Relaxed structures from a DFT study of one Zn atom on free-standing graphene with a six-atom hole (one ring) whose 6 rim atoms each carry one H

They can include metastable forms and reference structures, such as a clean host or a free molecule. Learned potentials proposed many of the starting structures, and made any amorphous part.

A slab (C66H6Zn), relaxed in r2SCAN+rVV10:
73
Lattice="14.7285 0 0 -7.3642 12.7552 0 0 0 14" pbc="T T F"
H 1.571 0.905 5.669
C 2.502 1.443 5.726
H -0.005 1.814 5.684
C -0.004 2.889 5.737
C 3.683 0.718 5.773
C 6.139 0.704 5.837
H 13.153 0.904 5.818
C 4.911 1.418 5.811
C 12.22 1.442 5.83
C 2.465 2.829 5.753
C 4.908 2.832 5.817
C 12.256 2.828 5.814
C 3.685 3.543 5.801
C 6.138 3.542 5.843
C 11.036 3.542 5.838
C -1.222 3.55 5.786
C 1.214 3.551 5.756
C -1.231 4.964 5.818
C 1.223 4.964 5.804
C 3.68 4.962 5.829
C 11.04 4.962 5.845
C -2.462 5.67 5.842
C -0.004 5.668 5.822
C 2.454 5.67 5.83
C -0.004 7.088 5.847
C -4.9 9.92 5.849
C -2.457 9.916 5.848
C -4.864 11.306 5.809
C -2.453 11.33 5.831
H -5.796 11.843 5.786
C -3.682 12.029 5.799
C -1.226 12.044 5.841
C 8.582 0.704 5.864
C 11.039 0.718 5.863
C 7.36 1.411 5.852
C 9.809 1.418 5.862
C 7.36 2.834 5.852
C 9.813 2.832 5.853
C 8.583 3.542 5.857
C 6.136 4.955 5.856
C 8.585 4.955 5.861
C 4.904 5.666 5.855
C 7.36 5.659 5.868
C 9.817 5.666 5.859
C -2.461 7.081 5.854
C 2.453 7.081 5.857
C 4.902 7.078 5.876
C 7.36 7.08 5.88
C 9.819 7.078 5.865
C -3.684 7.786 5.862
C -1.228 7.793 5.854
C 1.22 7.793 5.859
C 3.676 7.786 5.877
C 6.134 7.784 5.889
C 8.587 7.784 5.876
C -3.68 9.206 5.855
C -1.226 9.206 5.857
C 1.218 9.205 5.871
C 3.671 9.205 5.892
C 6.143 9.198 5.906
C 8.578 9.198 5.877
C -0.004 9.913 5.863
C 2.449 9.916 5.884
C 4.892 9.92 5.909
C 7.36 9.859 5.902
H 7.361 10.936 5.917
C -0.004 11.336 5.86
C 2.445 11.33 5.882
C 4.856 11.305 5.911
H 5.788 11.844 5.929
C 1.218 12.044 5.869
C 3.674 12.029 5.888
Zn 0.195 0.266 8.331

A slab (C66H6Zn), relaxed in r2SCAN+rVV10:
73
Lattice="14.7285 0 0 -7.3642 12.7552 0 0 0 14" pbc="T T F"
H 1.572 0.91 5.713
H 13.154 0.91 5.748
C 2.504 1.449 5.737
H -0.002 1.819 5.731
H 7.363 10.941 5.747
C -4.861 11.311 5.744
H -5.793 11.85 5.72
C 3.685 0.724 5.754
C 6.141 0.71 5.791
C 8.584 0.71 5.803
C 11.04 0.724 5.786
C 4.914 1.424 5.777
C 7.363 1.417 5.799
C 9.812 1.424 5.798
C 12.222 1.448 5.769
C 2.467 2.834 5.755
C 4.91 2.838 5.784
C 7.363 2.84 5.8
C 9.816 2.838 5.799
C 12.258 2.834 5.777
C -0.001 2.895 5.751
C 3.687 3.548 5.777
C 6.14 3.548 5.796
C 8.585 3.548 5.803
C 11.038 3.548 5.794
C -1.219 3.556 5.771
C 1.216 3.556 5.761
C -1.228 4.97 5.788
C 1.225 4.97 5.783
C 3.683 4.968 5.79
C 6.139 4.961 5.8
C 8.587 4.961 5.802
C 11.043 4.968 5.798
C -2.46 5.676 5.797
C -0.001 5.673 5.792
C 2.457 5.676 5.792
C 4.906 5.672 5.799
C 7.363 5.665 5.802
C 9.819 5.672 5.801
C -2.458 7.087 5.8
C -0.002 7.094 5.802
C 2.455 7.087 5.802
C 4.905 7.084 5.801
C 7.363 7.086 5.797
C 9.821 7.084 5.797
C -3.682 7.792 5.796
C -1.226 7.799 5.803
C 1.223 7.799 5.805
C 3.678 7.792 5.803
C 6.136 7.79 5.796
C 8.589 7.79 5.791
C -3.677 9.211 5.786
C -1.224 9.211 5.802
C 1.221 9.211 5.808
C 3.674 9.211 5.802
C 6.145 9.204 5.784
C 8.581 9.203 5.773
C -4.897 9.926 5.766
C -2.455 9.922 5.791
C -0.002 9.919 5.806
C 2.451 9.922 5.806
C 4.894 9.926 5.789
C 7.363 9.865 5.766
C -2.451 11.336 5.782
C -0.002 11.342 5.803
C 2.447 11.336 5.803
C 4.858 11.311 5.779
H 5.79 11.849 5.761
C -3.679 12.035 5.757
C -1.223 12.05 5.793
C 1.22 12.05 5.805
C 3.676 12.035 5.79
Zn -7.286 12.747 8.287

A slab (C66H6Zn), relaxed in r2SCAN+rVV10:
73
Lattice="14.7285 0 0 -7.3642 12.7552 0 0 0 14" pbc="T T F"
H 1.571 0.907 5.704
C 2.503 1.446 5.741
H -0.003 1.815 5.739
H -5.794 11.846 5.727
C 3.684 0.721 5.766
C 6.14 0.707 5.812
C 8.583 0.707 5.826
C 11.04 0.721 5.816
H 13.154 0.907 5.792
C 4.913 1.42 5.796
C 7.362 1.414 5.822
C 9.811 1.42 5.823
C 12.222 1.445 5.802
C 2.466 2.831 5.765
C 4.909 2.835 5.802
C 7.362 2.837 5.823
C 9.815 2.834 5.822
C 12.257 2.83 5.8
C -0.002 2.892 5.763
C 3.686 3.545 5.793
C 6.139 3.545 5.817
C 8.584 3.545 5.824
C 11.037 3.545 5.814
C -1.22 3.553 5.788
C 1.216 3.553 5.77
C -1.229 4.966 5.804
C 1.224 4.967 5.795
C 3.682 4.965 5.806
C 6.138 4.957 5.819
C 8.586 4.957 5.822
C 11.042 4.965 5.817
C -2.461 5.673 5.815
C -0.002 5.67 5.805
C 2.456 5.673 5.806
C 4.905 5.669 5.817
C 7.362 5.662 5.822
C 9.818 5.669 5.82
C -2.459 7.084 5.818
C -0.003 7.091 5.816
C 2.454 7.084 5.816
C 4.904 7.081 5.819
C 7.362 7.083 5.817
C 9.82 7.081 5.815
C -3.683 7.789 5.815
C -1.227 7.796 5.819
C 1.222 7.796 5.819
C 3.677 7.789 5.82
C 6.135 7.786 5.817
C 8.588 7.787 5.811
C -3.678 9.208 5.805
C -1.225 9.208 5.819
C 1.22 9.208 5.824
C 3.673 9.208 5.821
C 6.144 9.2 5.81
C 8.58 9.2 5.795
C -4.898 9.923 5.785
C -2.456 9.919 5.809
C -0.003 9.916 5.822
C 2.45 9.919 5.825
C 4.893 9.923 5.816
C 7.362 9.862 5.794
H 7.362 10.938 5.782
C -4.862 11.308 5.758
C -2.452 11.333 5.8
C -0.003 11.339 5.822
C 2.446 11.333 5.825
C 4.857 11.308 5.816
H 5.789 11.846 5.814
C -3.68 12.032 5.771
C -1.224 12.046 5.812
C 1.219 12.046 5.826
C 3.675 12.032 5.82
Zn 0.088 0.078 8.296
